Relaxed point defects in Pt15Mg24Zn10 (R3m)

Each is one defect in a periodic cell, named by the atoms that it adds and removes. Nearby atoms may have rearranged, and its site needn't be the most stable one. Unless it was free, the lattice is the bulk crystal's, which may come from another functional.

One Pt vacancy (Mg24Pt14Zn10), relaxed in r2SCAN:
48
Lattice="4.2216 7.3121 0 0 -14.6242 0 0 -24.3737 -13.6012" pbc="T T T"
Mg 1.748 -35.133 -13.289
Mg 0 -32.104 -13.289
Mg 2.473 -27.821 -13.289
Zn 0 -29.248 -12.739
Mg 2.504 -30.694 -12.228
Mg 0 -26.357 -12.228
Mg 1.718 -23.382 -12.228
Pt 0 -31.069 -10.792
Pt 1.576 -28.338 -10.792
Pt 2.645 -21.026 -10.792
Mg 2.504 -25.82 -10.562
Mg 0 -21.482 -10.562
Mg 1.717 -18.507 -10.562
Pt 0 -24.374 -10.428
Zn 0 -26.744 -9.367
Zn 2.053 -23.188 -9.367
Zn 2.168 -15.876 -9.367
Zn 0 -29.248 -8.706
Mg 1.659 -20.457 -8.185
Mg 0 -17.584 -8.185
Mg 2.563 -13.144 -8.185
Pt 1.58 -25.286 -7.866
Pt 0 -22.55 -7.866
Pt 2.642 -17.974 -7.866
Mg 1.747 -15.633 -6.487
Mg 0 -12.607 -6.487
Mg 2.474 -8.321 -6.487
Zn 0 -24.374 -5.939
Mg 0 -21.481 -5.427
Mg 1.717 -18.508 -5.427
Mg 2.505 -11.196 -5.427
Pt 2.646 -16.152 -3.991
Pt 0 -11.569 -3.991
Pt 1.576 -8.84 -3.991
Mg 0 -16.606 -3.762
Mg 1.716 -13.633 -3.762
Mg 2.505 -6.321 -3.762
Pt 0 -19.499 -3.626
Zn 2.168 -11.001 -2.568
Zn 0 -7.246 -2.568
Zn 2.053 -3.689 -2.568
Zn 0 -9.749 -1.904
Mg 0 -12.711 -1.386
Mg 2.564 -8.269 -1.386
Mg 1.657 -0.957 -1.386
Pt 1.58 -5.787 -1.066
Pt 0 -3.051 -1.066
Pt 2.642 1.525 -1.066
